Relaxed structures: TiAl(101) on LiYF4(112) (scheelite structure)

The metal film is strained to fit the substrate, and the learned potential PET-MAD placed it. DFT then relaxed the substrate's upper half and the film's two nearest planes, with the rest of the film rigid.

The substrate's slab alone (48 F, 12 Li and 12 Y atoms), relaxed in r2SCAN+rVV10:
72
Lattice="-7.2613 0 0 0 -12.9246 0 0 0 28.5141" pbc="T T F"
F -1.198 -12.116 5.5
F -1.198 -5.653 5.5
F -3.721 -7.757 5.834
F -3.721 -1.295 5.834
F -5.635 -11.895 5.938
F -5.635 -5.433 5.938
F -7.106 -8.415 6.214
F -7.106 -1.952 6.214
Li -5.363 -7.232 6.499
Li -5.363 -0.77 6.499
Y -7.234 -10.68 6.705
Li -3.734 -10.655 6.659
F -2.033 -9.696 6.669
Y -1.832 -7.395 6.69
Y -7.234 -4.217 6.705
Li -3.734 -4.193 6.659
F -2.033 -3.234 6.669
Y -1.832 -0.933 6.69
F -5.236 -9.964 7.533
F -5.236 -3.502 7.533
F -3.098 -12.146 7.56
F -3.098 -5.683 7.56
F -0.351 -12.516 7.891
F -0.351 -6.054 7.891
F -5.026 -7.472 8.483
F -5.026 -1.01 8.483
F -0.229 -9.855 8.804
F -2.23 -7.755 8.842
F -0.229 -3.393 8.804
F -2.23 -1.293 8.842
F -3.422 -10.306 9.544
F -3.422 -3.844 9.544
Y -3.631 -12.582 9.683
Li 0 -12.582 9.683
F -5.66 -11.608 9.748
Y -5.446 -9.351 9.684
Li -1.815 -9.351 9.684
Y -3.631 -6.119 9.683
Li 0 -6.119 9.683
Y -5.446 -2.888 9.684
Li -1.815 -2.888 9.684
F -5.643 -5.163 9.82
F -6.87 -7.727 10.531
F -6.828 -1.242 10.531
F -1.579 -12.102 10.593
F -1.594 -5.613 10.571
F -4.053 -7.988 10.868
F -4.047 -1.545 10.887
F -1.556 -9.411 11.533
F -1.446 -2.953 11.467
F -3.865 -11.913 11.761
F -5.976 -9.797 11.825
F -5.987 -3.333 11.799
F -3.83 -5.647 11.908
Y -1.878 -11.289 12.726
Y -7.247 -8.102 12.685
Li -3.745 -7.626 12.707
F -7.02 -5.775 12.703
Y -1.792 -4.767 12.661
Y -7.232 -1.584 12.679
F -7.065 -12.243 12.819
Li -5.279 -4.738 12.757
Li -5.197 -11.209 12.92
Li -3.699 -1.768 12.854
F -2.005 -0.648 13.118
F -1.954 -7.014 13.179
F -3.481 -3.62 13.367
F -5.349 -7.706 13.527
F -5.34 -1.295 13.54
F -3.546 -10.618 13.845
F -0.664 -9.784 13.891
F -0.617 -3.335 13.876

The substrate's slab alone (48 F, 12 Li and 12 Y atoms), relaxed in r2SCAN+rVV10:
72
Lattice="-7.2613 0 0 0 -12.9246 0 0 0 28.5141" pbc="T T F"
F -1.198 -12.116 5.5
F -1.198 -5.653 5.5
F -3.721 -7.757 5.834
F -3.721 -1.295 5.834
F -5.635 -11.895 5.938
F -5.635 -5.433 5.938
F -7.106 -8.415 6.214
F -7.106 -1.952 6.214
Li -5.363 -7.232 6.499
Li -5.363 -0.77 6.499
Y -7.234 -10.68 6.705
Li -3.734 -10.655 6.659
F -2.033 -9.696 6.669
Y -1.832 -7.395 6.69
Y -7.234 -4.217 6.705
Li -3.734 -4.193 6.659
F -2.033 -3.234 6.669
Y -1.832 -0.933 6.69
F -5.236 -9.964 7.533
F -5.236 -3.502 7.533
F -3.098 -12.146 7.56
F -3.098 -5.683 7.56
F -0.351 -12.516 7.891
F -0.351 -6.054 7.891
F -5.026 -7.472 8.483
F -5.026 -1.01 8.483
F -0.229 -9.855 8.804
F -2.23 -7.755 8.842
F -0.229 -3.393 8.804
F -2.23 -1.293 8.842
F -3.422 -10.306 9.544
F -3.422 -3.844 9.544
Y -3.631 -12.582 9.683
Li 0 -12.582 9.683
Y -5.446 -9.351 9.683
Li -1.815 -9.351 9.683
Y -3.631 -6.119 9.683
Li 0 -6.119 9.683
Y -5.446 -2.888 9.683
Li -1.815 -2.888 9.683
F -5.655 -11.627 9.822
F -5.655 -5.164 9.822
F -6.85 -7.717 10.524
F -6.85 -1.254 10.524
F -1.588 -12.08 10.564
F -1.588 -5.618 10.564
F -4.053 -7.998 10.885
F -4.053 -1.536 10.885
F -1.47 -9.419 11.475
F -1.47 -2.957 11.475
F -3.844 -11.97 11.833
F -5.983 -9.789 11.805
F -3.844 -5.508 11.833
F -5.983 -3.327 11.805
F -7.048 -12.238 12.698
Li -5.346 -11.278 12.708
Y -1.847 -11.256 12.662
Y -7.251 -8.078 12.675
F -7.048 -5.776 12.698
Li -5.346 -4.816 12.708
Y -1.847 -4.794 12.662
Y -7.251 -1.615 12.675
Li -3.722 -8.241 12.865
Li -3.722 -1.779 12.865
F -1.977 -7.059 13.152
F -1.977 -0.597 13.152
F -3.449 -10.043 13.43
F -3.449 -3.58 13.43
F -5.363 -7.718 13.534
F -5.363 -1.256 13.534
F -0.623 -9.819 13.866
F -0.623 -3.357 13.866

The strained film alone (28 Al and 28 Ti atoms), relaxed in r2SCAN+rVV10:
56
Lattice="-7.2613 0 0 0 -12.9246 0 0 0 28.5141" pbc="T T F"
Al -1.338 -11.992 15.699
Al -6.524 -10.145 15.699
Al -4.45 -8.299 15.699
Al -2.375 -6.453 15.699
Al -0.301 -4.606 15.699
Al -5.487 -2.76 15.699
Al -3.413 -0.913 15.699
Ti -3.93 -11.084 15.836
Ti -1.856 -9.237 15.836
Ti -7.042 -7.391 15.836
Ti -4.968 -5.545 15.836
Ti -2.893 -3.698 15.836
Ti -0.818 -1.852 15.836
Ti -6.005 -0.005 15.836
Al -4.389 -12.638 18.083
Ti -6.981 -11.71 18.102
Al -2.314 -10.791 18.083
Ti -4.907 -9.864 18.102
Al -0.239 -8.945 18.083
Ti -2.832 -8.017 18.102
Al -5.426 -7.098 18.083
Ti -0.757 -6.171 18.102
Al -3.351 -5.252 18.083
Ti -5.944 -4.324 18.102
Al -1.277 -3.406 18.083
Ti -3.869 -2.478 18.102
Al -6.463 -1.559 18.083
Ti -1.795 -0.632 18.102
Ti -2.8 -12.323 20.411
Al -5.393 -11.4 20.411
Ti -0.725 -10.476 20.411
Al -3.319 -9.553 20.411
Ti -5.912 -8.63 20.411
Al -1.244 -7.707 20.411
Ti -3.837 -6.784 20.411
Al -6.431 -5.86 20.411
Ti -1.763 -4.937 20.411
Al -4.356 -4.014 20.411
Ti -6.949 -3.091 20.411
Al -2.281 -2.168 20.411
Ti -4.875 -1.244 20.411
Al -0.207 -0.321 20.411
Al -1.214 -12.051 22.719
Ti -3.807 -11.128 22.719
Al -6.401 -10.204 22.719
Ti -1.733 -9.281 22.719
Al -4.326 -8.358 22.719
Ti -6.919 -7.435 22.719
Al -2.251 -6.512 22.719
Ti -4.845 -5.588 22.719
Al -0.177 -4.665 22.719
Ti -2.77 -3.742 22.719
Al -5.363 -2.819 22.719
Ti -0.695 -1.896 22.719
Al -3.289 -0.973 22.719
Ti -5.882 -0.049 22.719
